Relaxed structures from a DFT study of these cases:
- an O vacancy near the interface of amorphous SiO2 on amorphous InGaZnO4 (model 2)
- an O vacancy with added H near the interface of amorphous SiO2 on amorphous InGaZnO4 (model 2)

They can include metastable forms and reference structures, such as a clean host or a free molecule. Learned potentials proposed many of the starting structures, and made any amorphous part.

A periodic cell (Ga20HIn20O149Si35Zn20, charge +1), relaxed in r2SCAN:
245
Lattice="11 0 0 0 11 0 0 0 26.7144" pbc="T T T"
In 10.987 9.053 0.03
In 8.41 5.822 0.072
O 3.518 9.065 0.15
Zn 9.032 1.181 0.236
O 7.002 1.478 0.164
O 7.251 3.979 0.525
Zn 10.745 3.533 0.573
O 6.706 6.928 0.725
Zn 5.89 0.191 0.948
O 6.79 9.504 0.888
O 9.741 10.56 0.99
Ga 2.54 10.523 1.097
Zn 2.654 7.575 1.226
O 9.718 7.815 1.238
Zn 2.386 2.532 1.695
O 3.949 6.25 1.659
O 4.225 0.081 1.773
O 9.579 2.442 1.818
O 1.429 9.182 1.808
O 1.054 4.075 1.968
O 9.089 5.343 2.071
O 1.621 0.85 2.159
In 8.487 9.236 2.236
Zn 10.715 6.589 2.296
Zn 10.569 0.707 2.444
In 7.885 3.46 2.557
In 5.712 6.674 2.561
O 3.557 3.323 2.932
O 1.48 6.836 2.953
In 2.83 5.228 3.13
O 6.609 2.021 3.354
O 7.46 7.665 3.424
Ga 4.56 10.291 3.437
O 8.932 10.803 3.549
O 6.752 5.087 3.621
Ga 1.633 8.616 3.627
In 0.009 3.566 3.677
O 3.543 8.776 3.678
Ga 8.485 6.008 3.795
O 6.355 10.208 3.754
Zn 4.822 2.404 4.002
Zn 1.902 0.83 4.258
O 0.152 1.636 4.261
O 10.046 6.821 4.343
Ga 7.361 0.681 4.406
O 9.146 4.092 4.38
O 4.443 6.263 4.381
O 3.838 0.642 4.479
O 0.894 10.022 4.629
O 1.542 4.594 5.009
Zn 6.909 8.714 5.082
Zn 10.081 0.104 5.154
Ga 5.731 5.167 5.31
Ga 3.737 7.725 5.414
O 1.816 7.819 5.504
O 8.614 1.346 5.645
O 4.571 3.649 5.591
In 0.327 6.305 5.877
O 5.026 9.028 5.955
Ga 2.764 3.608 6.112
O 6.712 6.775 6.074
O 6.148 0.964 6.213
O 8.277 9.58 6.177
O 2.342 1.801 6.318
In 9.002 3.247 6.383
O 7.036 4.257 6.403
In 4.272 0.071 6.487
Ga 1.054 9.483 6.479
O 10.967 10.996 6.942
O 9.569 5.333 6.962
O 4.069 6.642 6.971
Zn 6.119 2.696 7.185
Zn 7.824 0.364 7.286
Ga 7.792 5.853 7.272
O 2.666 9.865 7.262
Ga 0.848 1.515 7.433
Zn 5.626 7.763 7.426
O 10.817 3.04 7.488
O 10.853 8.386 7.549
Ga 9.023 8.836 7.651
O 1.22 6.171 7.82
O 2.805 4.089 7.892
O 7.999 2.229 8.138
Ga 3.03 5.937 8.276
Zn 10.979 4.722 8.377
O 8.252 7.359 8.441
O 4.401 0.535 8.57
Zn 3.292 2.469 8.868
O 5.35 3.02 8.938
O 8.273 10.079 8.869
O 7.174 5.223 8.99
O 1.613 1.444 9.12
O 5.382 8.6 9.063
In 3.546 9.605 9.123
Ga 0.588 7.57 9.167
O 2.491 7.658 9.573
Ga 5.657 4.615 9.771
O 4.176 5.717 9.781
O 10.535 6.115 9.752
Ga 8.545 2.501 9.852
Ga 8.681 5.93 9.878
O 9.95 1.351 10.153
Zn 9.671 10.462 10.181
In 5.313 1.253 10.316
In 6.967 8.814 10.337
O 0.023 8.988 10.467
Ga 0.632 1.994 10.552
O 9.012 4.144 10.616
O 3.663 2.465 10.859
H 0.712 3.565 10.967
O 3.312 10.44 10.988
O 7.258 1.913 11.102
Ga 3.682 7.016 11.136
O 7.998 7.004 11.221
O 5.916 10.496 11.313
O 5.722 4.524 11.715
O 8.524 9.668 11.66
In 1.46 9.962 11.726
O 5.349 7.764 11.846
Ga 3.802 3.885 11.912
Zn 10.388 4.606 11.927
O 0.891 1.014 12.082
O 3.124 5.598 12.278
O 2.729 8.182 12.324
In 9.634 8.015 12.355
In 7.372 0.237 12.611
Zn 7.09 3.283 12.559
O 10.811 6.335 12.599
In 4.346 9.628 12.713
In 6.701 6.321 12.795
Zn 1.421 7.057 13.22
O 0.338 8.986 13.418
O 6.094 1.95 13.531
O 3 3.333 13.488
O 8.108 4.665 13.491
O 10.436 3.49 13.646
O 8.903 0.716 13.818
In 1.139 2.128 13.771
O 2.452 10.485 13.765
O 8.179 7.481 13.888
O 5.652 10.542 14.104
In 3.391 5.142 14.401
O 5.296 6.205 14.429
Si 1.166 9.896 14.528
Si 9.219 4.081 14.588
Si 5.589 1.045 14.781
O 0.16 0.112 14.938
Si 9.517 0 15.098
O 2.087 6.575 15.13
O 4.123 1.452 15.323
O 8.993 9.482 15.255
Si 8.178 8.105 15.386
O 8.363 3.019 15.451
O 1.662 2.592 15.64
O 4.038 8.221 15.602
O 9.837 5.088 15.72
Si 5.324 7.236 15.719
O 6.604 8.183 15.796
O 1.5 9.031 15.844
O 6.603 1.175 16.049
Si 3.159 2.442 16.144
Si 2.532 7.827 16.105
O 3.912 3.991 16.195
O 9.179 0.748 16.482
Si 8.005 1.85 16.506
O 8.859 7.276 16.573
O 5.124 6.228 16.971
Si 9.402 5.854 17.096
Si 4.678 4.756 17.472
O 3.085 1.984 17.668
O 2.596 7.538 17.67
O 5.933 3.887 17.9
O 8.252 5.052 17.896
O 7.993 2.413 18.015
O 10.571 6.166 18.168
O 0.698 0.812 18.408
Si 7.424 3.825 18.54
O 3.633 4.862 18.667
Si 1.961 1.8 18.802
Si 2.58 7.94 19.245
O 1.353 3.222 19.266
O 9.831 9.793 19.253
O 3 9.475 19.497
Si 10.819 0.067 19.567
Si 10.848 6.569 19.727
O 1.114 7.565 19.779
O 2.849 1.112 19.969
O 7.399 3.875 20.145
O 3.63 7.049 20.07
Si 3.792 5.456 20.179
O 9.898 1.153 20.362
O 9.664 7.442 20.424
O 0.124 5.183 20.537
Si 2.533 10.636 20.541
Si 9.258 9.004 20.601
O 0.935 10.515 20.617
Si 1.24 4.01 20.678
O 5.266 5.231 20.718
O 7.666 9.063 20.958
O 2.653 4.727 21.05
Si 6.503 4.452 21.375
Si 9.364 0.604 21.801
O 0.958 2.872 21.79
O 9.794 9.991 21.833
O 7.741 0.555 21.89
O 3.158 10.544 21.998
O 5.878 3.246 22.245
Si 7.204 10.03 22.212
O 7.337 5.491 22.25
O 5.612 9.895 22.302
O 10.013 1.524 22.955
Si 4.379 10.636 23.027
Si 0.438 2.271 23.187
O 4.88 1.118 23.413
O 9.62 5.009 23.388
O 8.813 7.427 23.352
Si 8.261 5.902 23.51
Si 5.316 2.648 23.617
O 7.807 9.746 23.699
O 1.368 1.222 24.024
O 3.962 3.392 24.178
O 0.461 3.49 24.234
O 0.943 6.021 24.269
Si 8.854 8.694 24.362
O 3.863 9.933 24.377
Si 10.775 4.913 24.486
O 6.473 2.845 24.75
O 3.21 7.362 24.81
O 10.289 9.215 24.816
O 7.558 5.657 24.915
Si 2.05 6.385 25.391
O 5.572 8.347 25.44
Si 3.989 8.677 25.371
Si 1.206 1.274 25.649
Si 3.468 3.539 25.708
O 8.152 8.206 25.773
O 2.743 4.967 25.915
O 10.234 4.935 26.037
O 10.79 1.842 26.2
O 2.392 2.363 26.241
O 1.524 10.814 26.261
Si 6.378 2.934 26.368
Si 6.73 8.274 26.529
O 1.29 7.161 26.593
O 4.768 3.196 26.663

A periodic cell (Ga20HIn20O149Si35Zn20, charge +3), relaxed in r2SCAN:
245
Lattice="11 0 0 0 11 0 0 0 26.7144" pbc="T T T"
O 3.486 9.06 0.04
In 8.43 5.842 0.055
Zn 9.041 1.14 0.193
O 7.019 1.468 0.196
O 7.251 3.981 0.539
Zn 10.749 3.506 0.565
O 6.662 6.913 0.691
Zn 5.871 0.161 0.891
O 6.767 9.473 0.873
O 9.748 10.504 0.93
Ga 2.555 10.479 1.056
Zn 2.688 7.558 1.161
O 9.749 7.738 1.179
Zn 2.39 2.522 1.652
O 3.943 6.236 1.683
O 9.616 2.396 1.845
O 1.465 9.133 1.794
O 4.236 10.997 1.778
O 1.048 4.054 1.983
O 1.634 0.819 2.126
O 9.098 5.327 2.064
In 8.509 9.163 2.135
Zn 10.752 6.517 2.249
Zn 10.608 0.645 2.374
In 7.917 3.46 2.515
In 5.723 6.653 2.548
O 3.498 3.258 3
O 1.469 6.796 2.985
In 2.825 5.201 3.128
O 6.654 2.004 3.324
O 7.474 7.651 3.405
Ga 4.584 10.243 3.456
O 9.035 10.72 3.473
O 6.776 5.077 3.628
Ga 1.642 8.559 3.607
In 0.028 3.475 3.691
O 3.543 8.738 3.721
Ga 8.509 6.006 3.774
O 6.387 10.19 3.771
Zn 4.863 2.355 3.964
Ga 7.512 0.616 4.179
Zn 1.947 0.748 4.151
O 0.201 1.553 4.305
O 9.162 4.059 4.368
O 4.444 6.232 4.423
O 10.047 6.782 4.394
O 3.874 0.609 4.483
O 0.946 9.957 4.64
O 1.57 4.571 5.019
Zn 6.932 8.686 5.08
Zn 10.095 0.03 5.161
Ga 5.769 5.15 5.291
Ga 3.746 7.703 5.436
O 8.532 1.25 5.605
O 4.652 3.605 5.565
O 1.811 7.732 5.601
In 0.313 6.214 5.928
O 5.037 9.031 5.947
Ga 2.836 3.558 6.014
O 6.69 6.751 6.13
O 8.364 9.543 6.112
In 8.933 3.183 6.299
O 2.477 1.753 6.381
O 7.048 4.249 6.45
In 4.223 0.094 6.537
Ga 1.125 9.445 6.479
O 6.058 0.985 6.552
O 0.014 10.96 6.96
O 10.867 3.041 7.055
O 9.629 5.34 7.085
O 4.016 6.734 7.081
Zn 7.769 0.342 7.263
Ga 0.861 1.537 7.282
Zn 6.069 2.755 7.28
Ga 7.828 5.826 7.279
O 2.692 9.87 7.341
Zn 5.615 7.836 7.453
O 10.926 8.349 7.555
Ga 9.086 8.83 7.596
O 2.915 4.067 7.78
O 8.124 2.289 8.183
O 1.132 5.963 8.204
Ga 3.036 5.826 8.279
Zn 10.932 4.389 8.411
O 8.247 7.387 8.376
O 4.204 0.689 8.745
Zn 3.275 2.473 8.813
O 8.311 10.084 8.801
O 5.433 8.793 9.046
O 1.346 2.044 9.059
O 5.307 3.129 9.066
O 7.389 5.174 9.063
Ga 0.708 7.567 9.109
In 3.536 9.687 9.245
Ga 5.753 4.788 9.729
O 2.451 7.854 9.722
O 4.12 5.749 9.826
Ga 8.812 6.267 9.833
Ga 8.579 2.766 9.875
Zn 9.69 10.42 10.038
O 9.684 4.409 10.204
O 0.594 10.367 10.214
In 5.433 1.313 10.332
O 10.344 7.329 10.273
In 6.974 8.928 10.392
Ga 0.538 1.273 10.452
O 9.703 1.438 10.61
O 7.247 2.342 11.146
O 3.669 2.53 11.09
Ga 3.594 7.044 11.204
O 3.559 10.49 11.185
O 7.917 7.082 11.251
O 6.241 10.695 11.357
H 2.974 2.026 11.591
O 5.85 4.797 11.583
O 8.732 9.707 11.614
O 5.288 7.848 11.803
In 1.675 10.018 11.944
Ga 4.113 4.114 11.962
O 1.341 1.349 12.091
Zn 10.147 4.748 12.085
In 7.933 0.602 12.311
O 3.002 5.537 12.353
In 9.633 8.001 12.422
O 2.702 8.154 12.451
In 6.661 6.466 12.838
In 4.51 9.596 12.845
O 10.752 6.327 12.882
Zn 6.616 3.376 13.063
Zn 1.446 6.967 13.364
O 8 4.793 13.492
O 0.319 9.094 13.467
O 6.503 1.535 13.619
O 4.727 3.703 13.629
O 9.478 0.791 13.716
O 10.203 3.551 13.677
In 0.544 1.966 13.871
O 8.124 7.654 13.946
O 2.516 10.419 13.918
O 5.607 10.27 14.394
In 3.597 5.161 14.502
O 5.307 6.525 14.455
O 2.171 2.997 14.638
Si 9.017 4.181 14.65
Si 1.226 9.826 14.659
Si 5.741 0.8 14.879
O 0.323 0.105 15.189
Si 9.648 0.07 15.163
O 2.209 6.516 15.204
O 4.304 1.441 15.29
O 8.905 9.671 15.319
O 8.075 3.101 15.399
Si 8.179 8.226 15.47
Si 3.195 2.476 15.792
O 9.72 5.065 15.805
Si 5.345 7.341 15.882
O 4.032 8.286 15.91
O 1.443 8.882 15.928
O 6.671 8.209 16.064
O 6.69 1.023 16.196
O 3.917 3.928 16.269
Si 2.538 7.744 16.264
O 9.306 1.03 16.385
Si 7.979 1.933 16.54
O 9.036 7.392 16.536
O 2.35 1.921 17.022
O 5.122 6.152 16.97
Si 9.363 5.936 17.154
Si 4.672 4.701 17.527
O 2.488 7.382 17.807
O 8.121 5.23 17.918
O 8.095 2.558 18.009
O 5.929 3.841 17.968
O 10.544 6.128 18.225
O 0.431 0.71 18.302
Si 1.722 1.701 18.49
Si 7.43 3.916 18.579
O 3.603 4.793 18.692
O 1.266 3.101 19.158
O 9.813 9.655 19.3
O 2.849 0.977 19.405
Si 2.522 7.821 19.379
O 2.984 9.347 19.57
Si 10.726 10.989 19.577
Si 10.807 6.467 19.81
O 1.056 7.479 19.933
O 7.444 3.915 20.178
Si 3.739 5.322 20.232
O 3.564 6.916 20.193
O 9.787 1.057 20.362
Si 2.555 10.696 20.366
O 0.08 5.034 20.529
O 9.604 7.317 20.498
Si 1.183 3.838 20.608
O 0.961 10.611 20.569
Si 9.228 8.891 20.655
O 5.21 5.084 20.763
O 2.594 4.527 21.027
O 7.635 8.969 20.984
Si 6.495 4.39 21.415
O 0.908 2.68 21.702
Si 9.308 0.513 21.82
O 3.254 10.908 21.789
O 7.689 0.469 21.899
O 9.785 9.909 21.852
O 5.546 9.829 22.244
Si 7.139 9.95 22.206
O 5.943 3.127 22.256
O 7.26 5.47 22.3
Si 4.346 10.649 22.938
O 9.97 1.433 22.968
Si 0.405 2.174 23.144
O 9.577 4.961 23.382
O 8.803 7.385 23.357
O 4.964 1.019 23.538
Si 8.231 5.869 23.523
Si 5.369 2.571 23.642
O 7.739 9.681 23.698
O 1.349 1.159 24.011
O 0.443 3.431 24.148
O 3.999 3.32 24.169
O 3.704 9.817 24.166
O 0.929 5.956 24.254
Si 8.823 8.662 24.348
Si 10.757 4.846 24.45
O 6.512 2.833 24.774
O 3.22 7.276 24.782
O 10.258 9.199 24.788
O 7.54 5.642 24.938
Si 3.946 8.653 25.254
Si 2.049 6.314 25.361
O 5.548 8.405 25.376
Si 1.195 1.236 25.628
Si 3.483 3.482 25.687
O 8.13 8.183 25.773
O 2.743 4.902 25.899
O 10.229 4.873 26.013
O 10.79 1.823 26.194
O 2.398 2.309 26.228
O 1.495 10.777 26.256
Si 6.39 2.922 26.384
Si 6.685 8.258 26.485
O 1.303 7.105 26.573
O 4.77 3.151 26.673
In 0.014 9.003 26.679

A periodic cell (Ga20HIn20O149Si35Zn20, charge +1), relaxed in r2SCAN:
245
Lattice="11 0 0 0 11 0 0 0 26.7144" pbc="T T T"
In 10.983 9.039 0.029
In 8.392 5.833 0.085
O 3.467 9.089 0.061
Zn 9.014 1.173 0.224
O 6.98 1.476 0.189
Zn 10.711 3.532 0.615
O 7.223 3.987 0.56
O 6.638 6.927 0.703
O 6.769 9.498 0.892
Zn 5.868 0.184 0.958
O 9.729 10.548 0.973
Ga 2.528 10.517 1.081
Zn 2.66 7.58 1.203
O 9.719 7.8 1.247
Zn 2.35 2.558 1.706
O 3.935 6.262 1.693
O 4.21 0.034 1.791
O 9.539 2.412 1.802
O 1.446 9.168 1.814
O 1.013 4.076 2.018
O 1.605 0.852 2.132
O 9.073 5.348 2.079
In 8.484 9.235 2.221
Zn 10.71 6.573 2.323
Zn 10.551 0.726 2.431
In 7.889 3.46 2.571
In 5.707 6.682 2.576
O 3.517 3.321 2.974
O 1.473 6.833 2.959
In 2.826 5.245 3.178
O 6.605 2.024 3.376
O 7.461 7.669 3.425
Ga 4.554 10.277 3.471
O 8.967 10.805 3.533
O 6.749 5.096 3.636
Ga 1.642 8.589 3.64
O 3.545 8.759 3.71
In 0.057 3.602 3.797
Ga 8.487 6.015 3.808
O 6.358 10.214 3.761
Zn 4.814 2.402 4.019
Zn 1.913 0.794 4.181
O 0.191 1.637 4.273
Ga 7.402 0.665 4.363
O 9.137 4.078 4.382
O 4.429 6.26 4.427
O 10.058 6.773 4.398
O 3.826 0.642 4.495
O 0.924 10.013 4.636
O 1.554 4.629 5.079
Zn 6.89 8.71 5.097
Zn 10.109 0.13 5.175
Ga 5.732 5.163 5.315
Ga 3.735 7.718 5.471
O 8.599 1.335 5.637
O 4.581 3.645 5.611
O 1.821 7.791 5.554
O 5.021 9.04 5.965
Ga 2.774 3.618 6.149
In 0.275 6.363 6.056
O 6.668 6.783 6.091
O 8.295 9.6 6.115
O 6.12 0.982 6.306
In 8.976 3.249 6.372
O 7.028 4.267 6.418
In 4.245 0.107 6.533
O 2.453 1.795 6.476
Ga 1.112 9.512 6.483
O 0.019 0.01 6.975
O 9.563 5.349 7.032
O 4.012 6.69 7.08
Zn 6.09 2.726 7.225
Zn 7.817 0.397 7.277
O 10.855 3.033 7.3
Ga 7.783 5.875 7.262
O 2.702 9.866 7.323
O 10.892 8.348 7.432
Ga 0.884 1.534 7.511
Zn 5.6 7.8 7.473
Ga 9.09 8.888 7.572
O 2.815 4.137 7.903
O 8.013 2.288 8.142
O 1.047 6.111 8.152
Ga 2.954 5.953 8.375
O 8.254 7.449 8.368
Zn 10.884 4.554 8.488
O 4.355 0.606 8.656
Zn 3.312 2.456 8.821
O 8.451 10.18 8.796
O 5.296 3.059 9.007
O 7.221 5.316 8.983
O 5.503 8.77 9.053
O 1.545 1.726 9.245
Ga 0.679 7.819 9.209
In 3.576 9.628 9.213
O 2.598 7.665 9.566
Ga 5.709 4.712 9.709
Ga 8.613 2.707 9.818
Ga 8.757 6.194 9.821
O 4.086 5.611 9.892
O 9.517 4.415 10.009
O 0.639 9.597 9.986
Zn 9.985 10.613 9.975
O 10.338 7.136 10.247
In 5.504 1.225 10.291
In 7.171 8.958 10.254
O 9.925 1.517 10.372
Ga 0.593 2.37 10.724
O 7.311 2.158 11.064
O 3.78 2.432 11.103
O 3.552 10.496 11.107
Ga 3.606 6.98 11.2
O 7.888 7.096 11.209
O 6.245 10.56 11.348
O 8.89 9.718 11.505
H 3.144 1.87 11.593
O 5.896 4.672 11.571
Zn 10.925 4.529 11.841
In 1.6 10.087 11.776
Ga 4.125 4.072 11.938
O 5.24 7.745 11.85
O 1.178 1.161 12.073
In 7.906 0.481 12.309
In 9.696 7.888 12.282
O 2.639 8.154 12.309
O 3.008 5.488 12.362
O 10.825 6.188 12.785
In 6.677 6.432 12.807
In 4.472 9.545 12.761
Zn 6.584 3.36 13.167
Zn 1.423 7.015 13.309
O 0.324 9.031 13.422
O 6.463 1.497 13.579
O 4.675 3.654 13.633
O 7.875 4.781 13.625
O 9.391 0.738 13.73
O 10.175 3.507 13.694
In 0.514 1.958 13.833
O 2.531 10.378 13.814
O 8.194 7.621 13.888
O 5.561 10.232 14.337
In 3.555 5.146 14.457
O 5.306 6.456 14.451
O 2.159 2.965 14.64
Si 9.01 4.148 14.632
Si 1.242 9.805 14.559
Si 5.725 0.747 14.842
Si 9.654 0.017 15.148
O 0.328 0.077 15.113
O 2.204 6.532 15.174
O 4.311 1.412 15.315
O 8.956 9.602 15.349
O 8.091 3.049 15.425
Si 8.214 8.165 15.417
Si 3.204 2.467 15.772
O 9.727 5.009 15.817
Si 5.366 7.299 15.847
O 4.064 8.258 15.905
O 1.487 8.917 15.876
O 6.692 8.174 15.986
O 6.708 0.942 16.147
Si 2.55 7.758 16.219
O 3.918 3.929 16.252
O 9.321 0.956 16.399
Si 7.988 1.859 16.52
O 9.006 7.324 16.536
O 2.382 1.936 17.04
O 5.168 6.144 16.986
Si 9.357 5.876 17.145
Si 4.685 4.692 17.5
O 2.473 7.404 17.772
O 8.142 5.148 17.939
O 8.05 2.462 18.013
O 5.914 3.803 17.97
O 10.526 6.11 18.235
O 0.449 0.724 18.311
Si 1.741 1.716 18.49
Si 7.42 3.841 18.57
O 3.615 4.796 18.672
O 1.274 3.111 19.17
Si 2.519 7.831 19.339
O 9.818 9.671 19.314
O 2.856 0.991 19.426
Si 10.736 0.004 19.578
O 2.979 9.356 19.554
Si 10.808 6.473 19.801
O 1.058 7.487 19.909
O 7.422 3.855 20.178
Si 3.755 5.337 20.201
O 3.566 6.93 20.156
O 9.8 1.072 20.37
Si 2.56 10.698 20.365
O 0.098 5.051 20.544
O 9.62 7.332 20.511
Si 1.202 3.855 20.614
O 0.966 10.616 20.575
O 5.227 5.116 20.745
Si 9.242 8.905 20.669
O 2.619 4.543 21.015
O 7.649 8.986 21.006
Si 6.491 4.386 21.404
O 0.931 2.703 21.716
Si 9.324 0.531 21.829
O 3.261 10.89 21.79
O 7.704 0.485 21.914
O 9.798 9.927 21.865
Si 7.156 9.967 22.23
O 5.9 3.152 22.265
O 7.278 5.453 22.291
O 5.563 9.851 22.269
O 9.98 1.463 22.968
Si 4.347 10.658 22.953
Si 0.416 2.204 23.159
O 9.581 4.979 23.394
O 8.78 7.395 23.367
O 4.943 1.042 23.538
Si 8.225 5.87 23.531
Si 5.338 2.598 23.658
O 7.757 9.7 23.72
O 1.347 1.184 24.028
O 3.967 3.34 24.184
O 0.451 3.466 24.152
O 3.705 9.829 24.178
O 0.918 5.987 24.275
Si 8.821 8.661 24.378
Si 10.753 4.871 24.475
O 6.484 2.858 24.784
O 3.215 7.3 24.802
O 10.256 9.183 24.823
O 7.531 5.64 24.942
Si 3.939 8.676 25.286
Si 2.035 6.35 25.387
O 5.542 8.435 25.404
Si 1.175 1.265 25.65
Si 3.456 3.506 25.708
O 8.117 8.18 25.789
O 2.726 4.931 25.912
O 10.211 4.891 26.028
O 10.766 1.857 26.189
O 2.373 2.339 26.242
O 1.477 10.804 26.267
Si 6.364 2.935 26.4
Si 6.679 8.28 26.518
O 1.288 7.142 26.587
O 4.747 3.175 26.679

A periodic cell (Ga20HIn20O149Si35Zn20, net moment 1 μB), relaxed in r2SCAN:
245
Lattice="11 0 0 0 11 0 0 0 26.7144" pbc="T T T"
In 10.979 9.032 0.033
In 8.397 5.845 0.103
O 3.458 9.084 0.056
Zn 9.009 1.161 0.224
O 6.974 1.472 0.172
Zn 10.699 3.525 0.623
O 7.219 3.989 0.552
O 6.633 6.936 0.698
O 6.768 9.509 0.891
Zn 5.876 0.203 0.999
O 9.727 10.537 0.972
Ga 2.521 10.515 1.082
Zn 2.649 7.575 1.21
O 9.704 7.779 1.228
Zn 2.333 2.554 1.728
O 3.931 6.259 1.688
O 4.202 0.029 1.79
O 9.517 2.399 1.781
O 1.436 9.164 1.806
O 1 4.063 2.019
O 1.594 0.846 2.128
O 9.065 5.337 2.082
In 8.48 9.227 2.229
Zn 10.693 6.571 2.341
Zn 10.534 0.73 2.442
In 7.879 3.451 2.573
In 5.698 6.688 2.579
O 3.535 3.328 2.948
O 1.469 6.833 2.948
In 2.825 5.244 3.183
O 6.593 2.002 3.355
O 7.459 7.663 3.423
Ga 4.544 10.268 3.473
O 8.952 10.806 3.533
O 6.733 5.089 3.632
Ga 1.635 8.585 3.641
O 3.537 8.751 3.701
In 0.057 3.615 3.823
Ga 8.476 6.002 3.817
O 6.349 10.204 3.757
Zn 4.807 2.397 4.011
Zn 1.899 0.793 4.195
O 0.174 1.635 4.262
Ga 7.38 0.66 4.382
O 9.119 4.074 4.382
O 4.419 6.255 4.433
O 10.051 6.77 4.39
O 3.817 0.64 4.489
O 0.912 10.011 4.633
O 1.565 4.631 5.08
Zn 6.886 8.704 5.1
Zn 10.094 0.123 5.177
Ga 5.726 5.158 5.317
Ga 3.729 7.71 5.478
O 1.819 7.792 5.549
O 8.594 1.338 5.642
O 4.581 3.63 5.612
O 5.012 9.035 5.964
In 0.273 6.362 6.056
O 6.662 6.786 6.09
O 8.293 9.602 6.114
Ga 2.773 3.608 6.151
O 6.123 0.974 6.286
In 8.965 3.251 6.38
O 7.019 4.269 6.425
In 4.238 0.104 6.527
O 2.432 1.786 6.461
Ga 1.106 9.51 6.482
O 0.008 0.006 6.976
O 9.558 5.351 7.034
O 4.01 6.68 7.093
Zn 6.074 2.721 7.215
Zn 7.814 0.402 7.287
O 10.847 3.033 7.303
Ga 7.781 5.884 7.26
O 2.695 9.862 7.321
O 10.894 8.344 7.435
Ga 0.872 1.532 7.51
Zn 5.594 7.803 7.479
Ga 9.095 8.895 7.57
O 2.811 4.121 7.908
O 8.006 2.288 8.158
O 1.048 6.109 8.168
Ga 2.949 5.938 8.385
O 8.257 7.458 8.371
Zn 10.877 4.558 8.486
O 4.345 0.614 8.646
Zn 3.3 2.445 8.832
O 8.462 10.189 8.799
O 5.301 3.058 9.003
O 7.226 5.328 8.983
O 5.501 8.774 9.062
O 1.519 1.722 9.249
Ga 0.686 7.821 9.213
In 3.573 9.634 9.213
O 2.609 7.661 9.578
Ga 5.713 4.714 9.692
Ga 8.602 2.722 9.833
Ga 8.761 6.204 9.822
O 4.066 5.576 9.919
O 9.515 4.423 10.014
O 0.653 9.602 9.99
Zn 9.998 10.617 9.975
In 5.499 1.224 10.29
O 10.345 7.142 10.255
In 7.183 8.969 10.251
O 9.899 1.518 10.414
Ga 0.581 2.374 10.735
O 7.301 2.202 11.105
O 3.757 2.455 11.076
O 3.567 10.517 11.109
Ga 3.605 7.003 11.199
O 7.899 7.103 11.218
O 6.262 10.57 11.363
O 8.909 9.726 11.516
H 3.133 1.898 11.587
O 5.901 4.695 11.557
Zn 10.933 4.532 11.843
In 1.614 10.094 11.781
Ga 4.108 4.112 11.887
O 5.243 7.745 11.862
O 1.178 1.163 12.079
In 7.939 0.497 12.303
In 9.707 7.892 12.284
O 2.647 8.177 12.32
O 2.991 5.516 12.367
O 10.831 6.188 12.794
In 6.686 6.428 12.806
In 4.502 9.566 12.752
Zn 6.582 3.339 13.055
Zn 1.438 7.011 13.295
O 0.328 9.038 13.436
O 6.499 1.498 13.603
O 4.664 3.648 13.578
O 7.861 4.761 13.625
O 10.174 3.508 13.707
O 9.412 0.748 13.751
In 0.509 1.956 13.835
O 2.536 10.395 13.828
O 8.208 7.608 13.904
In 3.571 5.139 14.436
O 5.566 10.236 14.358
O 5.32 6.447 14.463
Si 8.999 4.143 14.632
Si 1.252 9.807 14.566
O 2.154 2.962 14.652
Si 5.744 0.752 14.851
O 0.338 0.072 15.142
Si 9.666 0.016 15.164
O 2.221 6.522 15.177
O 4.328 1.422 15.312
Si 8.221 8.165 15.424
O 8.956 9.605 15.356
O 8.107 3.049 15.456
Si 3.215 2.469 15.766
O 9.714 5.025 15.809
Si 5.377 7.294 15.852
O 4.075 8.252 15.92
O 1.501 8.912 15.881
O 6.7 8.173 15.997
O 6.709 0.944 16.172
O 3.938 3.93 16.243
Si 2.56 7.748 16.215
O 9.323 0.943 16.424
Si 7.996 1.855 16.536
O 9.01 7.338 16.559
O 2.41 1.94 17.048
O 5.186 6.144 17.001
Si 9.358 5.88 17.144
Si 4.697 4.689 17.495
O 2.474 7.395 17.772
O 8.15 5.148 17.949
O 8.058 2.457 18.034
O 5.922 3.799 17.978
O 10.534 6.103 18.232
O 0.466 0.72 18.306
Si 1.756 1.715 18.488
Si 7.428 3.84 18.576
O 3.623 4.787 18.668
O 1.28 3.107 19.168
Si 2.523 7.825 19.333
O 9.826 9.669 19.303
O 2.865 0.989 19.431
Si 10.745 0.001 19.567
O 2.984 9.351 19.551
Si 10.813 6.469 19.796
O 1.063 7.484 19.91
O 7.428 3.861 20.186
Si 3.761 5.332 20.194
O 3.57 6.925 20.151
O 9.809 1.071 20.355
Si 2.565 10.692 20.364
O 0.103 5.048 20.542
O 9.624 7.331 20.503
Si 1.206 3.851 20.612
O 0.971 10.61 20.569
O 5.23 5.117 20.745
Si 9.246 8.904 20.659
O 2.623 4.54 21.01
O 7.653 8.986 20.993
Si 6.493 4.387 21.409
O 0.935 2.697 21.71
Si 9.326 0.533 21.813
O 3.265 10.882 21.788
O 7.706 0.486 21.888
O 9.802 9.929 21.852
Si 7.16 9.97 22.218
O 5.896 3.148 22.259
O 7.272 5.453 22.302
O 5.567 9.849 22.259
O 9.976 1.466 22.953
Si 4.351 10.654 22.952
Si 0.415 2.202 23.154
O 9.582 4.991 23.391
O 8.769 7.404 23.359
O 4.949 1.039 23.529
Si 8.225 5.878 23.538
Si 5.337 2.597 23.655
O 7.767 9.715 23.704
O 1.34 1.179 24.02
O 0.447 3.468 24.138
O 3.962 3.333 24.174
O 3.706 9.825 24.171
O 0.92 5.984 24.267
Si 8.819 8.669 24.375
Si 10.752 4.873 24.476
O 6.485 2.865 24.774
O 3.217 7.299 24.79
O 10.259 9.179 24.816
O 7.54 5.65 24.951
Si 3.936 8.674 25.287
Si 2.038 6.349 25.381
O 5.54 8.441 25.399
Si 1.171 1.262 25.647
Si 3.451 3.5 25.703
O 8.107 8.2 25.78
O 2.728 4.929 25.898
O 10.211 4.886 26.024
O 10.76 1.853 26.173
O 2.368 2.336 26.226
O 1.477 10.801 26.258
Si 6.365 2.936 26.395
Si 6.674 8.292 26.52
O 1.289 7.142 26.576
O 4.746 3.171 26.665
